Relaxed crystal structures

AuAl2TiS5 (Pmmm), relaxed in r2SCAN+rVV10:
{"group": "Pmmm", "cell": {"a": 3.559, "b": 3.545, "c": 14.899}, "sites": [["Au", "1a", 0, 0, 0], ["Al", "2s", 0.5, 0, 0.2427], ["Ti", "1h", 0.5, 0.5, 0.5], ["S", "1c", 0, 0, 0.5], ["S", "2q", 0, 0, 0.1532], ["S", "2t", 0.5, 0.5, 0.3341]]}

AuAl2TiS5 (P3m1), relaxed in r2SCAN+rVV10:
{"group": "P3m1", "cell": {"a": 3.533, "c": 15.959}, "sites": [["S", "1a", 0, 0, 0], ["Al", "1b", "1/3", "2/3", 0.0597], ["S", "1b", "1/3", "2/3", 0.2004], ["Al", "1c", "2/3", "1/3", 0.2868], ["S", "1a", 0, 0, 0.3621], ["Au", "1a", 0, 0, 0.5073], ["S", "1a", 0, 0, 0.6505], ["Ti", "1b", "1/3", "2/3", 0.7396], ["S", "1c", "2/3", "1/3", 0.8229]]}

AuAl2TiS5 (Pc), relaxed in r2SCAN+rVV10:
{"group": "Pc", "cell": {"a": 64.971, "b": 3.509, "c": 6.069, "beta": 91.2}, "sites": [["Au", "2a", 0, 0.0031, 0.25], ["Au", "2a", 0.0244, 0.5015, 0.006], ["Au", "2a", 0.0492, -0.0015, 0.2622], ["Au", "2a", 0.0736, 0.497, 0.0181], ["S", "2a", 0.1091, 0.2581, 0.0388], ["Ti", "2a", 0.1311, 0.2547, 0.3745], ["S", "2a", 0.1516, 0.2494, 0.7141], ["S", "2a", 0.1965, 0.2501, 0.0573], ["Ti", "2a", 0.2175, 0.2502, 0.3953], ["S", "2a", 0.2388, 0.25, 0.7336], ["S", "2a", 0.2854, 0.25, 0.0779], ["Al", "2a", 0.3011, 0.25, 0.415], ["S", "2a", 0.3347, 0.25, 0.4223], ["Al", "2a", 0.3577, 0.25, 0.7606], ["S", "2a", 0.3753, 0.25, 0.098], ["S", "2a", 0.4237, 0.25, 0.4426], ["Al", "2a", 0.4394, 0.25, 0.7797], ["S", "2a", 0.473, 0.25, 0.787], ["Al", "2a", 0.4959, 0.25, 0.1254], ["S", "2a", 0.5136, 0.25, 0.4628], ["S", "2a", 0.562, 0.25, 0.8076], ["Al", "2a", 0.5776, 0.25, 0.1446], ["S", "2a", 0.6113, 0.25, 0.1521], ["Al", "2a", 0.6342, 0.25, 0.4904], ["S", "2a", 0.6519, 0.25, 0.8278], ["S", "2a", 0.7003, 0.25, 0.1727], ["Al", "2a", 0.7159, 0.25, 0.5098], ["S", "2a", 0.7496, 0.25, 0.5171], ["Al", "2a", 0.7725, 0.25, 0.8555], ["S", "2a", 0.7901, 0.25, 0.1929], ["S", "2a", 0.8358, 0.25, 0.5369], ["Ti", "2a", 0.8565, 0.2497, 0.8751], ["S", "2a", 0.8778, 0.2499, 0.2132], ["S", "2a", 0.922, 0.2505, 0.5562], ["Ti", "2a", 0.9424, 0.2442, 0.8962], ["S", "2a", 0.9644, 0.2414, 0.2316]]}

AuAl2TiS5 (C2/m), relaxed in r2SCAN+rVV10:
{"group": "C2/m", "cell": {"a": 19.368, "b": 3.606, "c": 10.831, "beta": 106.81}, "sites": [["Ti", "4i", 0.3266, 0, -0.0143], ["S", "4i", 0.8049, 0, 0.1272], ["S", "4i", 0.4602, 0, 0.1569], ["S", "4i", 0.1251, 0, 0.1213], ["Al", "4i", 0.0321, 0, 0.2082], ["S", "4i", 0.0727, 0, 0.4298], ["Al", "4i", 0.1897, 0, 0.5083], ["S", "4i", 0.2591, 0, 0.3718], ["Au", "4i", 0.8945, 0, 0.3344]]}

Al2S3 (P63mc), no spin, relaxed in r2SCAN+rVV10:
{"group": "P6_3mc", "cell": {"a": 3.564, "c": 17.785}, "sites": [["S", "2a", 0, 0, 0], ["Al", "2b", "1/3", "2/3", 0.0548], ["S", "2b", "1/3", "2/3", 0.1782], ["Al", "2a", 0, 0, 0.261], ["S", "2b", "1/3", "2/3", 0.8246]]}

AuAl2TiS5 (Pm), relaxed in r2SCAN+rVV10:
{"group": "Pm", "cell": {"a": 64.881, "b": 3.508, "c": 6.075, "beta": 91.19}, "sites": [["Au", "1a", 0.001, 0, 0.25], ["Au", "1a", -0.0015, 0, 0.7305], ["Au", "1b", 0.0227, 0.5, -0.0178], ["Au", "1b", 0.0255, 0.5, 0.5078], ["Au", "1a", 0.0475, 0, 0.2374], ["Au", "1a", 0.0504, 0, 0.7625], ["Au", "1b", 0.0745, 0.5, 0.0145], ["Au", "1b", 0.072, 0.5, 0.4946], ["S", "1a", 0.1078, 0, 0.0343], ["S", "1b", 0.1088, 0.5, 0.5274], ["Ti", "1a", 0.1305, 0, 0.3627], ["Ti", "1b", 0.1301, 0.5, 0.8672], ["S", "1a", 0.1506, 0, 0.707], ["S", "1b", 0.1511, 0.5, 0.2033], ["S", "1a", 0.1958, 0, 0.0483], ["S", "1b", 0.1958, 0.5, 0.5484], ["Ti", "1a", 0.2168, 0, 0.3863], ["Ti", "1b", 0.2168, 0.5, 0.8863], ["S", "1a", 0.2381, 0, 0.7244], ["S", "1b", 0.2381, 0.5, 0.2245], ["S", "1a", 0.2848, 0, 0.068], ["S", "1b", 0.2848, 0.5, 0.5679], ["Al", "1a", 0.3005, 0, 0.4048], ["Al", "1b", 0.3005, 0.5, 0.9048], ["S", "1a", 0.3342, 0, 0.4122], ["S", "1b", 0.3342, 0.5, 0.9122], ["Al", "1a", 0.3571, 0, 0.7506], ["Al", "1b", 0.3571, 0.5, 0.2506], ["S", "1a", 0.3748, 0, 0.0879], ["S", "1b", 0.3748, 0.5, 0.5879], ["S", "1a", 0.4233, 0, 0.4317], ["S", "1b", 0.4233, 0.5, 0.9317], ["Al", "1a", 0.439, 0, 0.7685], ["Al", "1b", 0.439, 0.5, 0.2685], ["S", "1a", 0.4727, 0, 0.776], ["S", "1b", 0.4727, 0.5, 0.276], ["Al", "1a", 0.4956, 0, 0.1144], ["Al", "1b", 0.4956, 0.5, 0.6144], ["S", "1a", 0.5133, 0, 0.4516], ["S", "1b", 0.5133, 0.5, 0.9516], ["S", "1a", 0.5618, 0, 0.7955], ["S", "1b", 0.5618, 0.5, 0.2955], ["Al", "1a", 0.5774, 0, 0.1323], ["Al", "1b", 0.5774, 0.5, 0.6323], ["S", "1a", 0.6111, 0, 0.1398], ["S", "1b", 0.6111, 0.5, 0.6398], ["Al", "1a", 0.6341, 0, 0.4782], ["Al", "1b", 0.6341, 0.5, 0.9782], ["S", "1a", 0.6517, 0, 0.8155], ["S", "1b", 0.6517, 0.5, 0.3155], ["S", "1a", 0.7002, 0, 0.1594], ["S", "1b", 0.7002, 0.5, 0.6594], ["Al", "1a", 0.7159, 0, 0.4963], ["Al", "1b", 0.7159, 0.5, -0.0037], ["S", "1a", 0.7496, 0, 0.5037], ["S", "1b", 0.7496, 0.5, 0.0037], ["Al", "1a", 0.7725, 0, 0.8422], ["Al", "1b", 0.7725, 0.5, 0.3421], ["S", "1a", 0.7902, 0, 0.1794], ["S", "1b", 0.7902, 0.5, 0.6794], ["S", "1a", 0.8359, 0, 0.5232], ["S", "1b", 0.8359, 0.5, 0.0233], ["Ti", "1a", 0.8566, 0, 0.8615], ["Ti", "1b", 0.8566, 0.5, 0.3614], ["S", "1a", 0.878, 0, 0.1991], ["S", "1b", 0.878, 0.5, 0.6993], ["S", "1a", 0.922, 0, 0.544], ["S", "1b", 0.9224, 0.5, 0.0404], ["Ti", "1a", 0.9428, 0, 0.8804], ["Ti", "1b", 0.9425, 0.5, 0.3851], ["S", "1a", 0.9642, 0, 0.2198], ["S", "1b", 0.9653, 0.5, 0.7131]]}

AuAl2TiS5 (Pm), relaxed in r2SCAN+rVV10:
{"group": "Pm", "cell": {"a": 6.099, "b": 3.538, "c": 16.006, "beta": 90.51}, "sites": [["Au", "1a", 0, 0, 0], ["Au", "1b", 0.4892, 0.5, 0.9945], ["Al", "1a", 0.3212, 0, 0.4593], ["Al", "1a", 0.3242, 0, 0.7686], ["Al", "1b", 0.8202, 0.5, 0.4508], ["Al", "1b", 0.8266, 0.5, 0.7702], ["Ti", "1a", 0.6342, 0, 0.2253], ["Ti", "1b", 0.1783, 0.5, 0.226], ["S", "1a", 0.3218, 0, 0.3199], ["S", "1a", 0.6597, 0, 0.6925], ["S", "1a", 0.9835, 0, 0.5132], ["S", "1a", 0.9907, 0, 0.1449], ["S", "1a", 0.9935, 0, 0.8564], ["S", "1b", 0.1566, 0.5, 0.6916], ["S", "1b", 0.4917, 0.5, 0.8525], ["S", "1b", 0.4927, 0.5, 0.137], ["S", "1b", 0.4933, 0.5, 0.5162], ["S", "1b", 0.8235, 0.5, 0.3121]]}

AuTiS2 (R-3m), relaxed in r2SCAN+rVV10:
{"group": "R-3m", "cell": {"a": 3.373, "c": 22.578}, "sites": [["Au", "3a", 0, 0, 0], ["Ti", "3b", 0, 0, 0.5], ["S", "6c", 0, 0, 0.1029]]}

AuAl2TiS5 (Pc), relaxed in r2SCAN+rVV10:
{"group": "Pc", "cell": {"a": 64.843, "b": 7.04, "c": 6.084, "beta": 91.67}, "sites": [["Au", "2a", 0, 0.2842, 0], ["Au", "2a", 0.0001, 0.2951, 0.4998], ["Au", "2a", 0.0176, 0.0001, 0.7562], ["Au", "2a", 0.0287, 0.4999, 0.2595], ["Au", "2a", 0.0463, 0.2039, 0.0163], ["Au", "2a", 0.0463, 0.2162, 0.5156], ["Au", "2a", 0.1601, 0.3825, 0.2203], ["Au", "2a", 0.1606, 0.1305, 0.7294], ["Al", "2a", 0.3005, 0.125, 0.109], ["Al", "2a", 0.3005, 0.375, 0.6088], ["Al", "2a", 0.3572, 0.125, 0.4593], ["Al", "2a", 0.3572, 0.375, 0.9593], ["Al", "2a", 0.4389, 0.125, 0.4856], ["Al", "2a", 0.4389, 0.375, 0.9856], ["Al", "2a", 0.4956, 0.125, 0.836], ["Al", "2a", 0.4956, 0.375, 0.336], ["Al", "2a", 0.5773, 0.125, 0.8623], ["Al", "2a", 0.5773, 0.375, 0.3623], ["Al", "2a", 0.634, 0.125, 0.2127], ["Al", "2a", 0.634, 0.375, 0.7127], ["Al", "2a", 0.7158, 0.125, 0.239], ["Al", "2a", 0.7158, 0.375, 0.739], ["Al", "2a", 0.7724, 0.125, 0.5893], ["Al", "2a", 0.7724, 0.375, 0.0894], ["Ti", "2a", 0.1028, 0.3785, 0.8686], ["Ti", "2a", 0.1036, 0.1265, 0.373], ["Ti", "2a", 0.2177, 0.1298, 0.0938], ["Ti", "2a", 0.2179, 0.3756, 0.5637], ["Ti", "2a", 0.8565, 0.1262, 0.6164], ["Ti", "2a", 0.8565, 0.3738, 0.1163], ["Ti", "2a", 0.9421, 0.3703, 0.1453], ["Ti", "2a", 0.9428, 0.1262, 0.6512], ["S", "2a", 0.0814, 0.3661, 0.5329], ["S", "2a", 0.0825, 0.1293, 0.0347], ["S", "2a", 0.1251, 0.1279, 0.7149], ["S", "2a", 0.1247, 0.3761, 0.2101], ["S", "2a", 0.1961, 0.1255, 0.7404], ["S", "2a", 0.1956, 0.3769, 0.237], ["S", "2a", 0.2381, 0.3728, 0.9175], ["S", "2a", 0.2386, 0.1218, 0.4243], ["S", "2a", 0.2849, 0.1251, 0.7706], ["S", "2a", 0.2849, 0.375, 0.2704], ["S", "2a", 0.3342, 0.125, 0.1191], ["S", "2a", 0.3342, 0.3751, 0.619], ["S", "2a", 0.3748, 0.125, 0.7983], ["S", "2a", 0.3748, 0.375, 0.2983], ["S", "2a", 0.4233, 0.125, 0.1472], ["S", "2a", 0.4233, 0.375, 0.6472], ["S", "2a", 0.4726, 0.125, 0.4958], ["S", "2a", 0.4726, 0.375, 0.9958], ["S", "2a", 0.5132, 0.125, 0.175], ["S", "2a", 0.5132, 0.375, 0.675], ["S", "2a", 0.5617, 0.125, 0.5239], ["S", "2a", 0.5617, 0.375, 0.0239], ["S", "2a", 0.6111, 0.125, 0.8725], ["S", "2a", 0.6111, 0.375, 0.3725], ["S", "2a", 0.6516, 0.125, 0.5516], ["S", "2a", 0.6516, 0.375, 0.0517], ["S", "2a", 0.7002, 0.125, 0.9005], ["S", "2a", 0.7002, 0.375, 0.4005], ["S", "2a", 0.7495, 0.125, 0.2491], ["S", "2a", 0.7495, 0.375, 0.7491], ["S", "2a", 0.79, 0.125, 0.9283], ["S", "2a", 0.79, 0.375, 0.4283], ["S", "2a", 0.8358, 0.1252, 0.2762], ["S", "2a", 0.8358, 0.3749, 0.7763], ["S", "2a", 0.8778, 0.1252, 0.9561], ["S", "2a", 0.8778, 0.3747, 0.4561], ["S", "2a", 0.9222, 0.1238, 0.3055], ["S", "2a", 0.922, 0.3733, 0.8016], ["S", "2a", 0.964, 0.3703, 0.4818], ["S", "2a", 0.9649, 0.1345, 0.9839]]}

AuAl2TiS5 (P21/m), relaxed in r2SCAN+rVV10:
{"group": "P2_1/m", "cell": {"a": 6.111, "b": 3.509, "c": 31.847, "beta": 94.27}, "sites": [["Au", "2e", 0.0372, 0.25, 0.3888], ["Au", "2e", 0.4555, 0.25, 0.6137], ["Al", "2e", 0.1536, 0.25, 0.7235], ["Al", "2e", 0.3139, 0.25, 0.2739], ["Al", "2e", 0.6384, 0.25, 0.1655], ["Al", "2e", 0.7482, 0.25, 0.4996], ["Ti", "2e", 0.206, 0.25, 0.9102], ["Ti", "2e", 0.2254, 0.25, 0], ["S", "2e", 0.0121, 0.25, 0.3169], ["S", "2e", 0.0684, 0.25, 0.4606], ["S", "2e", 0.4333, 0.25, 0.5408], ["S", "2e", 0.485, 0.25, 0.6864], ["S", "2e", 0.5316, 0.25, 0.8672], ["S", "2e", 0.6022, 0.25, 0.0424], ["S", "2e", 0.6496, 0.25, 0.2347], ["S", "2e", 0.8569, 0.25, 0.7666], ["S", "2e", 0.8967, 0.25, 0.9536], ["S", "2e", 0.9587, 0.25, 0.1333]]}

AuAl3S5 (P21/m), no spin, relaxed in r2SCAN+rVV10:
{"group": "P2_1/m", "cell": {"a": 6.047, "b": 3.546, "c": 31.919, "beta": 93.61}, "sites": [["Au", "2e", 0.0367, 0.25, 0.3892], ["Au", "2e", 0.4574, 0.25, 0.6133], ["Al", "2e", 0.1572, 0.25, 0.7226], ["Al", "2e", 0.3108, 0.25, 0.2746], ["Al", "2e", 0.6662, 0.25, 0.1666], ["Al", "2e", 0.7482, 0.25, 0.4996], ["Al", "2e", 0.1472, 0.25, 0.901], ["Al", "2e", 0.2497, 0.25, 0.0047], ["S", "2e", 0.0058, 0.25, 0.3175], ["S", "2e", 0.0719, 0.25, 0.4607], ["S", "2e", 0.4301, 0.25, 0.5407], ["S", "2e", 0.4912, 0.25, 0.6858], ["S", "2e", 0.487, 0.25, 0.8689], ["S", "2e", 0.6151, 0.25, 0.0394], ["S", "2e", 0.6497, 0.25, 0.2353], ["S", "2e", 0.8566, 0.25, 0.7656], ["S", "2e", 0.9145, 0.25, 0.9571], ["S", "2e", 0.9999, 0.25, 0.1368]]}

AuAl3S5 (P3m1), no spin, relaxed in r2SCAN+rVV10:
{"group": "P3m1", "cell": {"a": 3.556, "c": 15.601}, "sites": [["S", "1a", 0, 0, 0], ["Al", "1b", "1/3", "2/3", 0.0592], ["S", "1b", "1/3", "2/3", 0.2038], ["Al", "1c", "2/3", "1/3", 0.2924], ["S", "1a", 0, 0, 0.3681], ["Au", "1a", 0, 0, 0.5164], ["S", "1a", 0, 0, 0.6623], ["Al", "1b", "1/3", "2/3", 0.7484], ["S", "1c", "2/3", "1/3", 0.8264]]}
